Relaxed structures: P-421m BaSe3(001) on Ia-3 Lu2O3(100)

2 cells of BaSe3(001) on 1 of Lu2O3(100), with [110] along [001]; the film is strained by −0.9% and −0.9% in the plane and +0.9% along its normal. The learned potential PET-MAD placed the film on the substrate, for up to three pairs of terminations. DFT then relaxed up to 6 Å on each side of the interface, with the rest of the substrate held and the rest of the film rigid, and the same atoms of each slab alone.

The strained slab of P-421m BaSe3(001) alone (24 Ba and 72 Se atoms), relaxed in r2SCAN+rVV10:
96
Lattice="10.2395 0 0 0 10.2395 0 0 0 38.4" pbc="T T F"
Se 6.214 4.681 6.56
Se 10.077 4.682 6.562
Se 1.094 9.801 6.56
Se 4.958 9.802 6.562
Se 8.145 4.682 7.943
Se 3.025 9.802 7.943
Ba 0.467 2.12 8.468
Ba 5.587 2.122 8.467
Ba 0.468 7.242 8.467
Ba 5.586 7.24 8.468
Se 3.026 4.678 9.29
Se 8.146 9.798 9.29
Se 8.145 1.558 10.552
Se 3.026 2.678 10.553
Se 3.025 6.678 10.552
Se 8.146 7.798 10.553
Se 6.175 4.678 10.771
Se 10.116 4.68 10.768
Se 1.055 9.798 10.771
Se 4.997 9.799 10.768
Se 8.146 4.681 12.11
Se 3.026 9.8 12.11
Ba 0.463 2.118 12.8
Ba 5.584 2.118 12.8
Ba 0.464 7.237 12.8
Ba 5.583 7.237 12.8
Se 3.028 4.678 13.56
Se 8.148 9.798 13.56
Se 8.155 1.558 14.871
Se 3.012 2.681 14.87
Se 3.036 6.678 14.871
Se 8.132 7.801 14.87
Se 6.145 4.691 14.992
Se 10.144 4.666 14.996
Se 1.026 9.811 14.992
Se 5.024 9.786 14.996
Se 8.143 4.68 16.306
Se 3.023 9.8 16.306
Ba 0.463 2.118 17.066
Ba 5.584 2.118 17.066
Ba 0.464 7.237 17.066
Ba 5.583 7.237 17.066
Se 3.028 4.678 17.826
Se 8.148 9.798 17.826
Se 8.155 1.558 19.137
Se 3.012 2.681 19.136
Se 3.036 6.678 19.137
Se 8.132 7.801 19.136
Se 6.145 4.691 19.259
Se 10.144 4.666 19.263
Se 1.026 9.811 19.259
Se 5.024 9.786 19.263
Se 8.143 4.68 20.572
Se 3.023 9.8 20.572
Ba 0.463 2.118 21.332
Ba 5.584 2.118 21.333
Ba 0.464 7.237 21.333
Ba 5.583 7.237 21.332
Se 3.028 4.678 22.092
Se 8.148 9.798 22.092
Se 8.155 1.558 23.403
Se 3.012 2.681 23.403
Se 3.036 6.678 23.403
Se 8.132 7.801 23.403
Se 6.145 4.691 23.525
Se 10.144 4.666 23.529
Se 1.026 9.811 23.525
Se 5.024 9.786 23.529
Se 8.143 4.68 24.839
Se 3.023 9.8 24.839
Ba 0.463 2.118 25.599
Ba 5.584 2.118 25.599
Ba 0.464 7.237 25.599
Ba 5.583 7.237 25.599
Se 3.028 4.678 26.359
Se 8.148 9.798 26.359
Se 8.14 1.561 27.656
Se 3.021 2.677 27.656
Se 3.02 6.681 27.656
Se 8.14 7.797 27.656
Se 6.122 4.681 27.8
Se 10.163 4.68 27.804
Se 1.002 9.801 27.8
Se 5.043 9.8 27.804
Se 8.142 4.687 29.046
Se 3.022 9.807 29.046
Ba 0.451 2.119 29.913
Ba 5.574 2.125 29.908
Ba 0.454 7.245 29.908
Ba 5.571 7.239 29.913
Se 3.022 4.676 30.481
Se 8.142 9.795 30.481
Se 8.132 1.486 31.861
Se 3.016 2.746 31.862
Se 3.012 6.606 31.861
Se 8.136 7.866 31.862

The interface (24 Ba, 64 Lu, 96 O and 72 Se atoms), relaxed in r2SCAN+rVV10:
256
Lattice="10.2395 0 0 0 10.2395 0 0 0 64" pbc="T T F"
O 8.641 6.395 7.621
Lu 4.771 7.437 8.827
Lu 9.754 7.615 8.828
Lu 7.916 5.096 9.077
Lu 2.535 0.127 9.163
O 1.357 8.552 9.558
O 3.85 1.578 9.797
O 9.248 3.618 9.836
O 6.37 6.756 9.777
O 3.634 6.191 9.885
O 4.071 9.027 9.921
O 8.786 9.011 9.911
O 6.956 0.855 10.049
O 6.459 3.995 10.266
O 1.242 1.13 10.358
O 9.104 6.34 10.393
Lu 7.758 2.461 11.011
Lu 5.287 0.431 11.052
Lu 5.215 5.334 11.239
Lu 2.547 7.615 11.226
Lu 10.178 9.929 11.23
Lu 2.668 2.428 11.322
Lu 7.63 7.798 11.265
Lu 10.121 4.731 11.377
O 1.131 6.339 12.231
O 9.194 1.216 12.315
O 4.031 3.875 12.284
O 6.14 9.032 12.278
O 1.57 9.105 12.539
O 3.576 1.097 12.614
O 1.256 3.55 12.609
O 6.685 6.244 12.599
O 6.373 1.624 12.686
O 8.688 4.011 12.659
O 3.877 6.683 12.701
O 8.98 8.693 12.75
Lu 7.64 0.053 13.48
Lu 2.584 5.116 13.491
Lu 4.822 2.536 13.831
Lu 9.899 2.548 13.839
Lu 0.331 7.689 13.823
Lu 5.445 7.681 13.822
Lu 7.667 5.125 14.178
Lu 2.564 10.225 14.159
O 1.23 1.562 14.964
O 6.349 3.558 14.964
O 9.01 6.682 14.964
O 3.89 8.678 14.964
O 8.678 1.11 15.084
O 3.558 4.01 15.084
O 1.562 6.229 15.084
O 6.682 9.13 15.084
O 4.01 1.23 15.416
O 9.13 3.89 15.416
O 6.229 6.349 15.416
O 1.11 9.01 15.416
Lu 0 0.339 16.414
Lu 2.56 2.56 16.414
Lu 7.68 2.56 16.414
Lu 5.12 4.78 16.414
Lu 0 5.459 16.414
Lu 2.56 7.68 16.414
Lu 7.68 7.68 16.414
Lu 5.12 9.9 16.414
O 6.229 1.23 17.412
O 1.11 3.89 17.412
O 4.01 6.349 17.412
O 9.13 9.01 17.412
O 1.562 1.11 17.744
O 6.682 4.01 17.744
O 8.678 6.229 17.744
O 3.558 9.13 17.744
O 9.01 1.562 17.865
O 3.89 3.558 17.865
O 1.23 6.682 17.865
O 6.349 8.678 17.865
Lu 7.68 0 18.635
Lu 2.56 5.12 18.635
Lu 0.339 2.56 18.974
Lu 5.459 2.56 18.974
Lu 4.78 7.68 18.974
Lu 9.9 7.68 18.974
Lu 2.56 0 19.314
Lu 7.68 5.12 19.314
O 3.89 1.562 20.084
O 9.01 3.558 20.084
O 6.349 6.682 20.084
O 1.23 8.678 20.084
O 6.682 1.11 20.204
O 1.562 4.01 20.204
O 3.558 6.229 20.204
O 8.678 9.13 20.204
O 1.11 1.23 20.536
O 6.229 3.89 20.536
O 9.13 6.349 20.536
O 4.01 9.01 20.536
Lu 5.12 0.339 21.534
Lu 2.56 2.56 21.534
Lu 7.68 2.56 21.534
Lu 0 4.78 21.534
Lu 5.12 5.459 21.534
Lu 2.56 7.68 21.534
Lu 7.68 7.68 21.534
Lu 0 9.9 21.534
O 9.13 1.23 22.532
O 4.01 3.89 22.532
O 1.11 6.349 22.532
O 6.229 9.01 22.532
O 3.558 1.11 22.864
O 8.678 4.01 22.864
O 6.682 6.229 22.864
O 1.562 9.13 22.864
O 6.349 1.562 22.984
O 1.23 3.558 22.984
O 3.89 6.682 22.984
O 9.01 8.678 22.984
Lu 2.567 5.12 23.738
Lu 7.671 0.012 23.758
Lu 4.782 2.553 24.084
Lu 9.903 2.559 24.082
Lu 0.351 7.7 24.104
Lu 5.42 7.706 24.093
Lu 7.679 5.148 24.437
Lu 2.601 10.182 24.442
O 1.249 1.528 25.151
O 6.353 3.594 25.166
O 8.669 1.15 25.344
O 3.537 3.979 25.304
O 1.567 6.238 25.276
O 3.88 8.632 25.268
O 6.652 9.15 25.311
O 9.006 6.695 25.359
O 4.064 1.207 25.643
O 6.218 6.381 25.627
O 1.092 9.016 25.635
O 9.137 3.913 25.664
Lu 0.145 5.495 26.541
Lu 0.047 0.326 26.62
Lu 2.591 2.448 26.59
Lu 7.676 2.635 26.611
Lu 5.055 4.882 26.596
Lu 7.559 7.828 26.599
Lu 4.986 9.839 26.836
Lu 2.522 7.769 26.897
O 8.976 9.165 27.481
O 1.145 3.87 27.566
O 3.794 6.188 27.618
O 6.236 1.261 27.817
O 6.629 4.081 27.908
O 3.378 9.31 27.933
O 1.444 1.226 27.97
O 3.853 3.449 28.059
O 1.105 6.544 28.092
O 6.402 8.719 28.111
O 8.915 1.763 28.221
Lu 7.716 10.179 28.684
Lu 2.442 5.07 28.759
Lu 0.434 2.562 29.034
Lu 5.491 2.82 28.98
O 1.381 3.936 30.452
Se 4.71 4.96 30.931
Se 9.34 6.805 30.891
Se 4.377 1.118 31.026
Se 9.2 0.402 31.082
Se 4.416 3.098 32.431
Ba 1.628 5.325 32.394
Se 9.346 8.582 32.405
Ba 1.714 0.689 32.856
Ba 6.999 5.937 32.999
Ba 6.791 0.673 33.168
Se 9.33 3.236 33.735
Se 4.376 8.312 33.7
Se 2.299 8.314 34.819
Se 1.136 3.226 34.948
Se 7.375 3.302 35.064
Se 4.262 5.196 35.103
Se 6.284 8.362 35.115
Se 9.428 0.144 35.239
Se 4.229 1.253 35.206
Se 9.449 6.441 35.193
Se 4.276 3.269 36.495
Se 9.398 8.394 36.554
Ba 1.719 0.692 37.224
Ba 6.838 0.691 37.224
Ba 1.719 5.811 37.224
Ba 6.838 5.812 37.224
Se 9.399 3.256 37.984
Se 4.279 8.376 37.984
Se 7.402 3.24 39.294
Se 1.159 3.264 39.295
Se 2.282 8.36 39.294
Se 6.279 8.383 39.295
Se 9.387 0.132 39.421
Se 4.292 1.253 39.417
Se 4.267 5.252 39.421
Se 9.412 6.373 39.417
Se 4.281 3.251 40.73
Se 9.401 8.371 40.73
Ba 1.719 0.692 41.491
Ba 6.838 0.691 41.49
Ba 1.719 5.811 41.49
Ba 6.838 5.812 41.491
Se 9.399 3.256 42.25
Se 4.279 8.376 42.25
Se 7.402 3.24 43.561
Se 1.159 3.264 43.562
Se 2.282 8.36 43.561
Se 6.279 8.383 43.562
Se 9.387 0.132 43.687
Se 4.292 1.253 43.683
Se 4.267 5.252 43.687
Se 9.412 6.373 43.683
Se 4.281 3.251 44.997
Se 9.401 8.371 44.997
Ba 1.719 0.692 45.757
Ba 6.838 0.691 45.757
Ba 1.719 5.811 45.757
Ba 6.838 5.812 45.757
Se 9.399 3.256 46.517
Se 4.279 8.376 46.517
Se 7.402 3.24 47.827
Se 1.159 3.264 47.828
Se 2.282 8.36 47.827
Se 6.279 8.383 47.828
Se 4.292 1.253 47.949
Se 9.412 6.373 47.949
Se 9.387 0.132 47.953
Se 4.267 5.252 47.953
Se 4.281 3.251 49.263
Se 9.401 8.371 49.263
Ba 1.719 0.692 50.023
Ba 6.838 0.691 50.023
Ba 1.719 5.811 50.023
Ba 6.838 5.812 50.023
Se 9.399 3.256 50.783
Se 4.279 8.376 50.783
Se 1.162 3.248 52.08
Se 7.398 3.248 52.08
Se 2.278 8.368 52.08
Se 6.282 8.368 52.08
Se 9.401 0.151 52.229
Se 4.282 1.23 52.224
Se 4.281 5.271 52.229
Se 9.402 6.35 52.224
Se 4.288 3.25 53.471
Se 9.408 8.37 53.471
Ba 1.726 0.682 54.332
Ba 6.84 0.679 54.337
Ba 1.72 5.798 54.337
Ba 6.846 5.802 54.332
Se 9.396 3.25 54.905
Se 4.277 8.37 54.905
Se 1.087 3.24 56.286
Se 7.467 3.244 56.286
Se 2.347 8.364 56.286
Se 6.207 8.36 56.286
